Relaxed structures from a DFT study of one V atom on free-standing pristine monolayer 1T-ZrS2

They can include metastable forms and reference structures, such as a clean host or a free molecule. Learned potentials proposed many of the starting structures, and made any amorphous part.

A slab (S32VZr16, net moment 3 μB), relaxed in r2SCAN+rVV10:
49
Lattice="14.7135 0 0 -7.3568 12.7423 0 0 0 17" pbc="T T F"
S 0.933 2.683 6.625
S 11.943 2.676 6.638
S 4.61 8.999 6.641
S 8.287 9.008 6.637
S -4.569 12.212 6.625
S 2.739 12.239 6.641
S 6.448 12.22 6.623
S 4.612 2.666 6.674
S 8.271 2.68 6.689
S -0.916 5.841 6.663
S 2.78 5.842 6.68
S 6.454 5.828 6.69
S 10.093 5.829 6.69
S -2.758 9.032 6.663
S 0.929 9.033 6.68
S -0.91 12.232 6.68
Zr 4.536 11.116 7.946
Zr -0.918 1.612 8.04
Zr -6.421 11.144 8.04
Zr 2.765 1.598 8.083
Zr 10.073 1.637 8.084
Zr -2.753 4.78 8.09
Zr 0.921 4.753 8.098
Zr 2.738 7.935 8.137
Zr 6.453 7.91 8.086
Zr -4.595 7.971 8.089
Zr -0.925 7.962 8.095
Zr 0.883 11.149 8.136
Zr -2.782 11.166 8.098
Zr 6.412 1.585 8.158
Zr 4.578 4.764 8.159
Zr 8.275 4.78 8.174
S -0.921 3.688 9.548
S -2.762 6.903 9.539
S -4.626 10.103 9.547
S 2.802 10.116 9.525
S 4.581 0.519 9.572
S 8.29 0.529 9.566
S 11.936 0.513 9.589
S 0.956 0.554 9.6
S 2.739 3.71 9.572
S 6.433 3.716 9.6
S 10.137 3.7 9.576
S 0.91 6.902 9.552
S 4.601 6.918 9.567
S 8.272 6.932 9.576
S -0.927 10.083 9.552
S 6.41 10.083 9.589
V 6.463 12.228 10.377

A slab (S32VZr16, net moment 3 μB), relaxed in r2SCAN+rVV10:
49
Lattice="14.7135 0 0 -7.3568 12.7423 0 0 0 17" pbc="T T F"
S 8.276 8.939 6.482
S -4.529 12.249 6.466
S 6.37 12.249 6.457
S 0.922 2.64 6.601
S 4.66 2.666 6.633
S 11.889 2.667 6.631
S -0.934 5.83 6.628
S 2.773 5.83 6.624
S 6.457 5.783 6.626
S 10.094 5.785 6.618
S -2.768 9.024 6.608
S 0.919 9.037 6.633
S 4.61 9.023 6.606
S -0.882 12.257 6.615
S 2.716 12.258 6.621
S 8.278 2.649 6.688
Zr -6.439 11.15 7.64
Zr 2.822 1.633 7.975
Zr 13.726 1.635 7.966
Zr 6.437 7.887 7.991
Zr 10.11 7.886 7.992
Zr -2.693 11.192 7.978
Zr 4.527 11.19 7.968
Zr -2.755 4.789 8.101
Zr 0.917 4.786 8.059
Zr 4.591 4.785 8.105
Zr -0.928 7.97 8.054
Zr 2.758 7.967 8.056
Zr 0.915 11.138 8.094
Zr 6.455 1.608 8.154
Zr 10.091 1.608 8.156
Zr 8.273 4.759 8.153
S 0.917 0.458 9.42
S -4.675 10.133 9.432
S 6.505 10.131 9.427
S 4.542 0.505 9.502
S 12.007 0.503 9.496
S -0.915 3.68 9.503
S 2.745 3.683 9.501
S -2.781 6.929 9.502
S 0.917 6.904 9.505
S 4.614 6.931 9.501
S 8.272 6.96 9.512
S -0.954 10.1 9.503
S 2.79 10.104 9.503
S 8.275 0.517 9.574
S 6.418 3.726 9.592
S 10.129 3.724 9.585
V -6.444 11.16 10.543

A slab (S32VZr16, net moment 3 μB), relaxed in r2SCAN+rVV10:
49
Lattice="14.7135 0 0 -7.3568 12.7423 0 0 0 17" pbc="T T F"
S 0.905 2.62 6.626
S 4.613 2.637 6.64
S 11.921 2.611 6.626
S -0.937 5.826 6.626
S 2.767 5.819 6.638
S -4.614 12.142 6.64
S 6.421 12.15 6.639
S 8.264 2.632 6.681
S 6.439 5.822 6.691
S 10.098 5.807 6.675
S -2.784 8.982 6.681
S 0.913 8.983 6.667
S 4.616 8.971 6.694
S 8.255 8.969 6.691
S -0.931 12.174 6.68
S 2.754 12.173 6.667
Zr 2.816 1.517 7.949
Zr 13.774 1.545 8.042
Zr 0.913 4.757 8.041
Zr 6.469 1.55 8.134
Zr 10.134 1.565 8.1
Zr 11.946 4.74 8.083
Zr 4.636 4.78 8.083
Zr -0.925 7.897 8.101
Zr 2.749 7.922 8.094
Zr -2.743 11.078 8.133
Zr 0.92 11.105 8.1
Zr 4.591 11.113 8.093
Zr 8.257 11.052 8.085
Zr 8.298 4.728 8.16
Zr 6.435 7.922 8.178
Zr 10.134 7.907 8.16
S 4.552 0.514 9.524
S 11.979 0.504 9.55
S 2.758 10.044 9.543
S 0.943 0.484 9.588
S 8.279 0.485 9.554
S -0.96 3.697 9.599
S 2.774 3.655 9.588
S 6.419 3.671 9.566
S 10.129 3.662 9.573
S 0.917 6.829 9.55
S 4.573 6.841 9.578
S -2.743 6.852 9.574
S 8.277 6.858 9.601
S -0.916 10.044 9.554
S -4.605 10.061 9.567
S 6.439 10.075 9.578
V 0.89 2.629 10.374

A slab (S32VZr16, net moment 3 μB), relaxed in r2SCAN+rVV10:
49
Lattice="14.7135 0 0 -7.3568 12.7423 0 0 0 17" pbc="T T F"
S 0.934 2.683 7.012
S 4.59 2.653 7.006
S 8.281 2.652 7.006
S 11.937 2.683 7.013
S -0.921 5.829 6.994
S 2.753 5.844 6.972
S 6.436 5.849 7.006
S 10.118 5.844 6.972
S -2.772 9.033 6.994
S 0.929 9.034 6.994
S 4.58 9 7.013
S 8.29 9 7.013
S -4.568 12.212 7.013
S -0.921 12.208 6.972
S 2.726 12.213 7.013
S 6.435 12.212 7.544
Zr 6.436 1.608 8.441
Zr 4.608 4.772 8.441
Zr 8.262 4.773 8.441
Zr -0.922 7.965 8.361
Zr 2.776 1.606 8.491
Zr 10.094 1.605 8.491
Zr -0.921 1.878 8.455
Zr 0.953 4.832 8.455
Zr 11.917 4.83 8.456
Zr 2.731 7.909 8.456
Zr 6.436 7.942 8.491
Zr 10.141 7.909 8.456
Zr -6.193 11.008 8.455
Zr 4.35 11.009 8.455
Zr -2.699 11.157 8.456
Zr 0.855 11.156 8.456
S 4.626 0.526 9.899
S 8.245 0.526 9.899
S 2.766 3.747 9.898
S 6.435 3.718 9.901
S 10.105 3.747 9.899
S -2.733 6.92 9.891
S 0.889 6.919 9.891
S 4.576 6.881 9.899
S 8.295 6.881 9.899
S -0.921 10.056 9.891
S 1.045 0.606 10.021
S 11.826 0.605 10.021
S -0.922 3.811 9.979
S 6.436 9.942 10.021
S -4.519 10.042 9.979
S 2.676 10.042 9.98
V 6.436 12.213 10.028

A slab (S32VZr16, net moment 1 μB), relaxed in r2SCAN+rVV10:
49
Lattice="14.7135 0 0 -7.3568 12.7423 0 0 0 17" pbc="T T F"
S 1.137 2.886 6.666
S 6.348 11.903 6.663
S -4.585 12.203 6.783
S 4.716 2.731 6.86
S 8.27 8.886 6.861
S -2.763 8.973 6.903
S 0.925 9.023 6.905
S -0.876 12.241 6.902
S 2.782 5.835 7.009
S 4.614 9.008 7.008
S 8.39 2.659 7.122
S -0.993 5.744 7.065
S 10.17 5.738 7.123
S 6.509 5.799 7.062
S 2.806 12.324 7.064
V -0.344 1.257 7.392
S 12.331 2.437 7.642
Zr 2.827 1.663 8.142
Zr 8.249 11.053 8.145
Zr -2.783 11.164 8.251
Zr 6.418 1.584 8.398
Zr 0.943 4.755 8.425
Zr -4.598 7.986 8.398
Zr -0.9 7.992 8.372
Zr 2.761 7.966 8.398
Zr 0.904 11.119 8.371
Zr 4.631 11.143 8.423
Zr 4.626 4.793 8.456
Zr 6.439 7.931 8.457
Zr 8.303 4.764 8.606
Zr 10.017 1.509 8.676
Zr -2.735 4.904 8.677
S 0.743 0.634 9.425
S 4.522 0.525 9.719
S -4.629 10.156 9.72
S 2.75 3.613 9.795
S 0.935 6.939 9.814
S -0.963 10.113 9.771
S 2.735 10.057 9.814
S 6.521 10.148 9.796
S 8.155 0.446 9.948
Zr 13.34 1.852 9.85
S 6.406 3.668 9.921
S 4.607 6.897 9.899
S -2.745 7.049 9.948
S 8.303 6.953 9.921
S 10.143 3.7 10.057
S 11.59 0.219 10.337
S -0.832 4.184 10.336

A slab (S32VZr16, net moment 1 μB), relaxed in r2SCAN+rVV10:
49
Lattice="14.7135 0 0 -7.3568 12.7423 0 0 0 17" pbc="T T F"
S 10.051 5.51 6.304
S 4.534 9.069 6.538
S 11.85 2.614 6.63
S 6.393 5.736 6.598
S -0.863 5.926 6.572
S 8.3 9.102 6.644
S 2.799 5.873 6.674
S 0.91 9.133 6.707
S 2.663 12.266 6.748
S 8.21 2.543 6.831
S 1.093 2.625 6.809
S -2.728 9.381 6.844
S 6.474 12.342 6.8
S 4.496 2.531 6.98
S -1.101 12.206 7.099
Zr 10.223 7.689 7.352
Zr 6.374 7.905 7.819
Zr -2.703 4.771 7.935
Zr 4.578 11.183 7.971
S -5.179 11.849 7.958
Zr -0.95 1.81 8.053
Zr 8.284 4.751 8.071
Zr 0.943 4.862 8.063
Zr -0.938 8.029 8.102
Zr 2.747 8.008 8.122
Zr 4.566 4.74 8.182
Zr 10.127 1.6 8.275
Zr 0.896 11.175 8.276
Zr 6.406 1.595 8.412
Zr 2.625 1.582 8.61
Zr -2.828 11.14 8.854
V 7.331 12.122 9.006
S -2.937 6.94 9.237
S 8.444 7.076 9.241
Zr 8.84 9.686 9.175
S 10.15 3.817 9.515
S -0.992 3.974 9.498
S 0.923 6.957 9.533
S 4.682 6.991 9.48
S 12.111 0.468 9.577
S 6.483 3.868 9.644
S 6.38 10.025 9.559
S 2.834 10.102 9.57
S 2.713 3.921 9.711
S 8.357 0.546 9.759
S -0.767 9.939 9.792
S 4.618 0.684 9.988
S 0.64 1.269 10.107
S -4.044 10.036 10.696

A slab (S32VZr16, net moment 1 μB), relaxed in r2SCAN+rVV10:
49
Lattice="14.7135 0 0 -7.3568 12.7423 0 0 0 17" pbc="T T F"
S 6.493 11.983 6.322
S 8.337 8.328 6.434
S 4.581 8.813 6.687
S 2.697 12.386 6.848
S -2.752 9.108 6.884
S 0.9 9.062 6.858
S -1.023 12.32 7.045
S 6.423 5.592 7.092
S 10.146 5.592 7.094
S 8.275 2.613 7.204
S 2.702 5.667 7.179
S -0.876 5.751 7.188
Zr 8.365 10.595 7.263
S -4.862 12.582 7.33
S 4.441 2.606 7.425
S 12.23 2.697 7.574
S 0.629 2.442 7.843
Zr 4.65 11.066 7.796
Zr 6.449 7.829 8.214
Zr 10.173 7.853 8.271
Zr -0.935 8.007 8.319
Zr 2.751 7.986 8.293
Zr 0.938 11.164 8.331
V 0.002 0.003 8.5
Zr 10.162 1.59 8.526
Zr -2.798 11.155 8.476
Zr 6.423 1.584 8.672
Zr 8.298 4.738 8.685
Zr 4.608 4.76 8.708
Zr -2.811 4.893 8.733
Zr 0.912 4.914 8.789
Zr 2.712 1.678 9.204
S 6.731 10.303 9.158
S -4.868 10.049 9.428
S 2.922 10.139 9.575
S 12.224 0.163 9.671
Zr -1.005 2.151 9.739
S 8.237 6.995 9.815
S 4.659 7.077 9.823
S -0.913 10.132 9.799
S -2.784 7.154 9.91
S 0.939 7.153 9.911
S 8.385 0.424 9.957
S 10.114 3.637 10.12
S 6.462 3.683 10.144
S 4.664 0.359 10.153
S 2.781 3.931 10.315
S -0.974 4.418 10.569
S 0.868 0.762 10.678

A slab (S32VZr16, net moment 3 μB), relaxed in r2SCAN+rVV10:
49
Lattice="14.7135 0 0 -7.3568 12.7423 0 0 0 17" pbc="T T F"
V 0.917 0.52 6.955
S 11.839 2.711 7.015
S -4.497 12.142 7.027
S 4.628 2.695 7.05
S 8.238 2.685 7.113
S 0.891 2.78 7.064
S 6.425 5.837 7.107
S 10.061 5.842 7.113
S -0.955 5.883 7.122
S 2.726 5.875 7.129
S -2.773 9.019 7.139
S 0.894 9.029 7.149
S 4.543 9.021 7.13
S 8.246 8.965 7.052
S -0.929 12.211 7.139
S 2.695 12.205 7.122
S 6.303 12.157 7.062
Zr 10.048 1.586 8.543
Zr 13.569 1.713 8.49
Zr 4.577 4.834 8.537
Zr 11.918 4.824 8.542
Zr 6.37 7.937 8.538
Zr 6.448 1.599 8.556
Zr 2.92 1.736 8.586
Zr 0.89 4.776 8.574
Zr 8.25 4.782 8.619
Zr 10.108 7.935 8.555
Zr -0.935 7.962 8.594
Zr 2.711 7.98 8.608
Zr 8.225 10.921 8.592
Zr -2.76 11.139 8.578
Zr 0.902 11.148 8.593
Zr 4.574 11.158 8.574
S 0.891 0.536 9.494
S 4.611 0.557 10.02
S 8.25 0.554 10.013
S 11.883 0.572 10.001
S -1.001 3.743 10.002
S 6.397 3.725 10.001
S 10.091 3.72 9.994
S 2.773 3.778 10.035
S -2.801 6.896 10.013
S 0.885 6.908 10.045
S 4.582 6.9 10.012
S 8.24 6.916 10.001
S -4.622 10.045 10.023
S 6.381 10.029 10.036
S -0.949 10.094 10.039
S 2.727 10.099 10.044

A slab (S32VZr16, net moment 3 μB), relaxed in r2SCAN+rVV10:
49
Lattice="14.7135 0 0 -7.3568 12.7423 0 0 0 17" pbc="T T F"
S 0.948 2.711 6.979
S 4.623 2.663 6.962
S 8.297 2.659 6.956
S 11.954 2.729 6.964
S -0.902 5.842 6.998
S 2.771 5.86 6.986
S 6.456 5.851 6.955
S 10.154 5.857 6.988
S -2.745 9.033 7.001
S 0.949 9.038 7.006
S 4.571 9.015 7
S 8.344 8.979 6.965
S -4.529 12.201 6.979
S -0.892 12.202 6.988
S 2.74 12.185 6.998
S 6.463 12.221 7.506
Zr 2.812 1.616 8.422
Zr 6.476 1.61 8.407
Zr 10.148 1.597 8.425
Zr -0.918 1.836 8.413
Zr 0.965 4.821 8.442
Zr 4.634 4.794 8.407
Zr 8.283 4.777 8.392
Zr -0.89 7.973 8.381
Zr 6.463 7.977 8.428
Zr -6.22 11.022 8.411
Zr -2.693 11.159 8.447
Zr -2.774 4.82 8.463
Zr -4.563 7.925 8.463
Zr 2.776 7.934 8.455
Zr 4.426 11.046 8.509
Zr 0.906 11.172 8.459
S 4.641 0.547 9.862
S 8.267 0.552 9.879
S 11.876 0.601 9.936
S 2.799 3.74 9.861
S 6.466 3.727 9.851
S 10.114 3.736 9.87
S -0.895 3.794 9.949
S -2.717 6.92 9.893
S 0.919 6.915 9.886
S 4.616 6.875 9.878
S 8.297 6.883 9.87
S 6.462 9.976 9.937
S -4.515 10.061 9.95
S -0.903 10.073 9.889
S 1.074 0.616 9.973
S 2.698 10.045 9.985
V 6.489 12.236 10.044
